Relaxed structures from a DFT study of CH4 adsorbed on Ni/Si-terminated NiSi(111)

They can include metastable forms and reference structures, such as a clean host or a free molecule. Learned potentials proposed many of the starting structures, and made any amorphous part.

A slab (CH4Ni42Si48), relaxed in rev-vdW-DF2 with the first 51 atoms held:
95
Lattice="12.2077 0 0 -3.6401 9.4845 0 0 0 25" pbc="T T F"
Si 10.925 0.632 6
Si 5.643 3.794 6
Si 0.36 6.955 6
Ni 10.224 2.833 6.214
Ni 4.942 5.995 6.214
Ni -0.341 9.156 6.214
Si 5.426 0.475 6.349
Si 0.144 3.637 6.349
Si 7.069 6.798 6.349
Si 1.746 1.488 6.425
Si 8.671 4.65 6.425
Si 3.389 7.811 6.425
Ni 3.874 2.291 6.56
Ni -1.409 5.453 6.56
Ni 5.516 8.614 6.56
Si 8.455 1.331 6.774
Si 3.172 4.492 6.774
Si -2.11 7.654 6.774
Ni 6.365 2.25 7.511
Ni 1.083 5.412 7.511
Ni 8.008 8.573 7.511
Ni -0.119 1.743 7.78
Ni 6.806 4.905 7.78
Ni 1.523 8.066 7.78
Si 9.998 2.662 8.517
Si 4.716 5.824 8.517
Si -0.567 8.985 8.517
Ni 2.372 1.702 8.731
Ni 9.297 4.863 8.731
Ni 4.015 8.025 8.731
Si 6.102 0.357 8.942
Si 4.499 2.505 8.866
Si 0.82 3.518 8.942
Si -0.783 5.667 8.866
Si 7.745 6.68 8.942
Si 6.142 8.828 8.866
Ni 8.229 1.16 9.077
Ni 2.947 4.321 9.077
Ni -2.336 7.483 9.077
Si 0.603 0.2 9.291
Si 7.528 3.361 9.291
Si 2.246 6.522 9.291
Ni 10.721 1.119 10.028
Ni 5.438 4.28 10.028
Ni 0.156 7.441 10.028
Ni 4.236 0.612 10.296
Ni -1.046 3.773 10.296
Ni 5.879 6.934 10.296
Si 2.147 1.531 11.033
Si 9.072 4.692 11.033
Si 3.789 7.854 11.033
Ni 6.724 0.555 11.226
Ni 1.441 3.716 11.226
Ni 8.367 6.878 11.224
Si 8.861 1.343 11.414
Si 3.578 4.505 11.414
Si -1.705 7.667 11.412
Si 5.171 2.365 11.49
Si -0.112 5.527 11.488
Si 6.814 8.687 11.491
Ni 0.381 0.005 11.573
Ni 7.306 3.166 11.573
Ni 2.024 6.327 11.573
Si -0.318 2.225 11.795
Si 6.607 5.386 11.794
Si 1.324 8.548 11.795
Ni 9.762 3.139 12.546
Ni 4.481 6.301 12.545
Ni -0.802 9.462 12.544
Ni 3.284 2.617 12.858
Ni -1.998 5.779 12.855
Ni 4.927 8.939 12.859
Si 6.553 0.295 13.632
Si 1.271 3.457 13.633
Si 8.197 6.618 13.628
Ni 5.717 2.53 13.719
Ni 0.436 5.692 13.717
Ni 7.36 8.853 13.72
Si 0.928 0.042 13.936
Si 7.852 3.207 13.936
Si 2.571 6.369 13.936
Si 9.495 1.245 14.031
Ni -0.502 1.868 13.987
Si 4.212 4.407 14.03
Ni 6.423 5.029 13.985
Si -1.072 7.568 14.028
Ni 1.14 8.191 13.987
Si 4.197 0.91 14.235
Si -1.083 4.074 14.232
Si 5.842 7.233 14.237
H 8.837 5.375 16.758
H 8.961 7.154 16.928
H -1.774 6.138 17.05
C 9.36 6.191 17.273
H 9.207 6.098 18.355

A slab (CH4Ni42Si48), relaxed in rev-vdW-DF2 with the first 51 atoms held:
95
Lattice="12.2077 0 0 -3.6401 9.4845 0 0 0 25" pbc="T T F"
Si 10.925 0.632 6
Si 5.643 3.794 6
Si 0.36 6.955 6
Ni 10.224 2.833 6.214
Ni 4.942 5.995 6.214
Ni -0.341 9.156 6.214
Si 5.426 0.475 6.349
Si 0.144 3.637 6.349
Si 7.069 6.798 6.349
Si 1.746 1.488 6.425
Si 8.671 4.65 6.425
Si 3.389 7.811 6.425
Ni 3.874 2.291 6.56
Ni -1.409 5.453 6.56
Ni 5.516 8.614 6.56
Si 8.455 1.331 6.774
Si 3.172 4.492 6.774
Si -2.11 7.654 6.774
Ni 6.365 2.25 7.511
Ni 1.083 5.412 7.511
Ni 8.008 8.573 7.511
Ni -0.119 1.743 7.78
Ni 6.806 4.905 7.78
Ni 1.523 8.066 7.78
Si 9.998 2.662 8.517
Si 4.716 5.824 8.517
Si -0.567 8.985 8.517
Ni 2.372 1.702 8.731
Ni 9.297 4.863 8.731
Ni 4.015 8.025 8.731
Si 6.102 0.357 8.942
Si 4.499 2.505 8.866
Si 0.82 3.518 8.942
Si -0.783 5.667 8.866
Si 7.745 6.68 8.942
Si 6.142 8.828 8.866
Ni 8.229 1.16 9.077
Ni 2.947 4.321 9.077
Ni -2.336 7.483 9.077
Si 0.603 0.2 9.291
Si 7.528 3.361 9.291
Si 2.246 6.522 9.291
Ni 10.721 1.119 10.028
Ni 5.438 4.28 10.028
Ni 0.156 7.441 10.028
Ni 4.236 0.612 10.296
Ni -1.046 3.773 10.296
Ni 5.879 6.934 10.296
Si 2.147 1.531 11.033
Si 9.072 4.692 11.033
Si 3.789 7.854 11.033
Ni 6.724 0.555 11.227
Ni 1.441 3.716 11.224
Ni 8.367 6.877 11.227
Si 8.861 1.343 11.414
Si 3.578 4.505 11.413
Si -1.705 7.665 11.415
Si 5.171 2.366 11.487
Si -0.111 5.526 11.491
Si 6.814 8.688 11.49
Ni 0.381 0.003 11.572
Ni 7.307 3.166 11.573
Ni 2.024 6.327 11.573
Si -0.318 2.225 11.793
Si 6.607 5.386 11.795
Si 1.325 8.547 11.794
Ni 9.764 3.138 12.544
Ni 4.481 6.3 12.544
Ni -0.803 9.461 12.546
Ni 3.285 2.616 12.854
Ni -1.998 5.777 12.859
Ni 4.928 8.939 12.857
Si 6.556 0.292 13.634
Si 1.272 3.454 13.629
Si 8.196 6.617 13.633
Ni 5.721 2.529 13.715
Ni 0.436 5.689 13.72
Ni 7.36 8.851 13.718
Si 0.927 0.043 13.935
Si 7.855 3.206 13.936
Si 2.571 6.363 13.937
Si 9.495 1.245 14.03
Ni -0.502 1.866 13.985
Si 4.212 4.405 14.03
Ni 6.423 5.028 13.987
Si -1.07 7.566 14.031
Ni 1.142 8.189 13.987
Si 4.203 0.91 14.225
Si -1.083 4.07 14.237
Si 5.84 7.232 14.234
H 1.987 1.906 16.766
H 2.093 3.688 16.899
H 3.573 2.69 17.064
C 2.496 2.737 17.27
H 2.328 2.666 18.351

A slab (CH4Ni42Si48), relaxed in rev-vdW-DF2 with the first 51 atoms held:
95
Lattice="12.2077 0 0 -3.6401 9.4845 0 0 0 25" pbc="T T F"
Si 10.925 0.632 6
Si 5.643 3.794 6
Si 0.36 6.955 6
Ni 10.224 2.833 6.214
Ni 4.942 5.995 6.214
Ni -0.341 9.156 6.214
Si 5.426 0.475 6.349
Si 0.144 3.637 6.349
Si 7.069 6.798 6.349
Si 1.746 1.488 6.425
Si 8.671 4.65 6.425
Si 3.389 7.811 6.425
Ni 3.874 2.291 6.56
Ni -1.409 5.453 6.56
Ni 5.516 8.614 6.56
Si 8.455 1.331 6.774
Si 3.172 4.492 6.774
Si -2.11 7.654 6.774
Ni 6.365 2.25 7.511
Ni 1.083 5.412 7.511
Ni 8.008 8.573 7.511
Ni -0.119 1.743 7.78
Ni 6.806 4.905 7.78
Ni 1.523 8.066 7.78
Si 9.998 2.662 8.517
Si 4.716 5.824 8.517
Si -0.567 8.985 8.517
Ni 2.372 1.702 8.731
Ni 9.297 4.863 8.731
Ni 4.015 8.025 8.731
Si 6.102 0.357 8.942
Si 4.499 2.505 8.866
Si 0.82 3.518 8.942
Si -0.783 5.667 8.866
Si 7.745 6.68 8.942
Si 6.142 8.828 8.866
Ni 8.229 1.16 9.077
Ni 2.947 4.321 9.077
Ni -2.336 7.483 9.077
Si 0.603 0.2 9.291
Si 7.528 3.361 9.291
Si 2.246 6.522 9.291
Ni 10.721 1.119 10.028
Ni 5.438 4.28 10.028
Ni 0.156 7.441 10.028
Ni 4.236 0.612 10.296
Ni -1.046 3.773 10.296
Ni 5.879 6.934 10.296
Si 2.147 1.531 11.033
Si 9.072 4.692 11.033
Si 3.789 7.854 11.033
Ni 6.724 0.555 11.226
Ni 1.441 3.716 11.226
Ni 8.366 6.878 11.224
Si 8.86 1.343 11.414
Si 3.578 4.505 11.414
Si -1.705 7.667 11.413
Si 5.171 2.365 11.49
Si -0.111 5.527 11.489
Si 6.814 8.687 11.491
Ni 0.381 0.005 11.573
Ni 7.306 3.165 11.572
Ni 2.024 6.327 11.573
Si -0.318 2.225 11.794
Si 6.607 5.386 11.793
Si 1.324 8.548 11.795
Ni 9.762 3.139 12.546
Ni 4.481 6.301 12.545
Ni -0.802 9.462 12.544
Ni 3.284 2.617 12.858
Ni -1.998 5.778 12.854
Ni 4.927 8.939 12.858
Si 6.553 0.295 13.632
Si 1.271 3.457 13.632
Si 8.197 6.617 13.629
Ni 5.718 2.53 13.719
Ni 0.435 5.692 13.718
Ni 7.36 8.853 13.72
Si 0.928 0.042 13.937
Si 7.853 3.208 13.936
Si 2.57 6.369 13.936
Si 9.495 1.245 14.03
Ni -0.501 1.868 13.987
Si 4.211 4.408 14.03
Ni 6.422 5.03 13.985
Si -1.072 7.568 14.029
Ni 1.14 8.192 13.987
Si 4.197 0.911 14.234
Si -1.084 4.073 14.233
Si 5.841 7.233 14.237
H 9.99 5.684 16.82
H 8.905 7.111 16.844
H 8.233 5.47 17.097
C 9.095 6.122 17.281
H 9.256 6.226 18.361

A slab (CH4Ni42Si48), relaxed in rev-vdW-DF2 with the first 51 atoms held:
95
Lattice="12.2077 0 0 -3.6401 9.4845 0 0 0 25" pbc="T T F"
Si 10.925 0.632 6
Si 5.643 3.794 6
Si 0.36 6.955 6
Ni 10.224 2.833 6.214
Ni 4.942 5.995 6.214
Ni -0.341 9.156 6.214
Si 5.426 0.475 6.349
Si 0.144 3.637 6.349
Si 7.069 6.798 6.349
Si 1.746 1.488 6.425
Si 8.671 4.65 6.425
Si 3.389 7.811 6.425
Ni 3.874 2.291 6.56
Ni -1.409 5.453 6.56
Ni 5.516 8.614 6.56
Si 8.455 1.331 6.774
Si 3.172 4.492 6.774
Si -2.11 7.654 6.774
Ni 6.365 2.25 7.511
Ni 1.083 5.412 7.511
Ni 8.008 8.573 7.511
Ni -0.119 1.743 7.78
Ni 6.806 4.905 7.78
Ni 1.523 8.066 7.78
Si 9.998 2.662 8.517
Si 4.716 5.824 8.517
Si -0.567 8.985 8.517
Ni 2.372 1.702 8.731
Ni 9.297 4.863 8.731
Ni 4.015 8.025 8.731
Si 6.102 0.357 8.942
Si 4.499 2.505 8.866
Si 0.82 3.518 8.942
Si -0.783 5.667 8.866
Si 7.745 6.68 8.942
Si 6.142 8.828 8.866
Ni 8.229 1.16 9.077
Ni 2.947 4.321 9.077
Ni -2.336 7.483 9.077
Si 0.603 0.2 9.291
Si 7.528 3.361 9.291
Si 2.246 6.522 9.291
Ni 10.721 1.119 10.028
Ni 5.438 4.28 10.028
Ni 0.156 7.441 10.028
Ni 4.236 0.612 10.296
Ni -1.046 3.773 10.296
Ni 5.879 6.934 10.296
Si 2.147 1.531 11.033
Si 9.072 4.692 11.033
Si 3.789 7.854 11.033
Ni 6.724 0.555 11.227
Ni 1.441 3.716 11.224
Ni 8.366 6.878 11.226
Si 8.86 1.343 11.414
Si 3.578 4.505 11.412
Si -1.705 7.666 11.414
Si 5.171 2.366 11.488
Si -0.111 5.526 11.491
Si 6.813 8.688 11.49
Ni 0.381 0.004 11.572
Ni 7.306 3.166 11.573
Ni 2.023 6.327 11.573
Si -0.318 2.225 11.793
Si 6.607 5.386 11.795
Si 1.324 8.548 11.795
Ni 9.763 3.139 12.545
Ni 4.481 6.3 12.544
Ni -0.803 9.462 12.546
Ni 3.284 2.617 12.855
Ni -1.998 5.777 12.859
Ni 4.927 8.94 12.858
Si 6.554 0.295 13.633
Si 1.272 3.456 13.628
Si 8.195 6.618 13.633
Ni 5.719 2.53 13.717
Ni 0.435 5.691 13.72
Ni 7.36 8.853 13.719
Si 0.927 0.045 13.936
Si 7.853 3.207 13.936
Si 2.57 6.365 13.937
Si 9.494 1.246 14.03
Ni -0.503 1.868 13.985
Si 4.211 4.406 14.028
Ni 6.422 5.029 13.987
Si -1.071 7.567 14.031
Ni 1.141 8.191 13.987
Si 4.199 0.912 14.231
Si -1.084 4.071 14.237
Si 5.84 7.233 14.235
H 1.847 2.16 16.768
H 2.019 3.937 16.912
H 3.465 2.886 17.04
C 2.394 2.969 17.268
H 2.245 2.897 18.351

A slab (CH4Ni42Si48), relaxed in rev-vdW-DF2 with the first 51 atoms held:
95
Lattice="12.2077 0 0 -3.6401 9.4845 0 0 0 25" pbc="T T F"
Si 10.925 0.632 6
Si 5.643 3.794 6
Si 0.36 6.955 6
Ni 10.224 2.833 6.214
Ni 4.942 5.995 6.214
Ni -0.341 9.156 6.214
Si 5.426 0.475 6.349
Si 0.144 3.637 6.349
Si 7.069 6.798 6.349
Si 1.746 1.488 6.425
Si 8.671 4.65 6.425
Si 3.389 7.811 6.425
Ni 3.874 2.291 6.56
Ni -1.409 5.453 6.56
Ni 5.516 8.614 6.56
Si 8.455 1.331 6.774
Si 3.172 4.492 6.774
Si -2.11 7.654 6.774
Ni 6.365 2.25 7.511
Ni 1.083 5.412 7.511
Ni 8.008 8.573 7.511
Ni -0.119 1.743 7.78
Ni 6.806 4.905 7.78
Ni 1.523 8.066 7.78
Si 9.998 2.662 8.517
Si 4.716 5.824 8.517
Si -0.567 8.985 8.517
Ni 2.372 1.702 8.731
Ni 9.297 4.863 8.731
Ni 4.015 8.025 8.731
Si 6.102 0.357 8.942
Si 4.499 2.505 8.866
Si 0.82 3.518 8.942
Si -0.783 5.667 8.866
Si 7.745 6.68 8.942
Si 6.142 8.828 8.866
Ni 8.229 1.16 9.077
Ni 2.947 4.321 9.077
Ni -2.336 7.483 9.077
Si 0.603 0.2 9.291
Si 7.528 3.361 9.291
Si 2.246 6.522 9.291
Ni 10.721 1.119 10.028
Ni 5.438 4.28 10.028
Ni 0.156 7.441 10.028
Ni 4.236 0.612 10.296
Ni -1.046 3.773 10.296
Ni 5.879 6.934 10.296
Si 2.147 1.531 11.033
Si 9.072 4.692 11.033
Si 3.789 7.854 11.033
Ni 6.724 0.555 11.226
Ni 1.441 3.716 11.226
Ni 8.366 6.878 11.224
Si 8.861 1.343 11.414
Si 3.578 4.505 11.414
Si -1.705 7.667 11.413
Si 5.171 2.365 11.49
Si -0.111 5.527 11.489
Si 6.814 8.687 11.491
Ni 0.381 0.004 11.573
Ni 7.306 3.165 11.572
Ni 2.024 6.327 11.573
Si -0.318 2.225 11.795
Si 6.607 5.386 11.793
Si 1.324 8.548 11.795
Ni 9.762 3.139 12.546
Ni 4.481 6.3 12.545
Ni -0.802 9.461 12.544
Ni 3.284 2.617 12.858
Ni -1.998 5.778 12.854
Ni 4.927 8.939 12.858
Si 6.553 0.295 13.633
Si 1.271 3.457 13.633
Si 8.197 6.617 13.629
Ni 5.718 2.53 13.719
Ni 0.436 5.692 13.717
Ni 7.36 8.852 13.72
Si 0.928 0.041 13.937
Si 7.853 3.207 13.936
Si 2.571 6.368 13.936
Si 9.495 1.244 14.031
Ni -0.501 1.867 13.987
Si 4.211 4.407 14.03
Ni 6.422 5.029 13.985
Si -1.072 7.567 14.03
Ni 1.14 8.191 13.987
Si 4.197 0.91 14.234
Si -1.083 4.073 14.232
Si 5.841 7.232 14.236
H 10.045 5.621 16.84
H 8.985 7.067 16.858
H 8.275 5.433 17.046
C 9.141 6.065 17.278
H 9.264 6.14 18.365
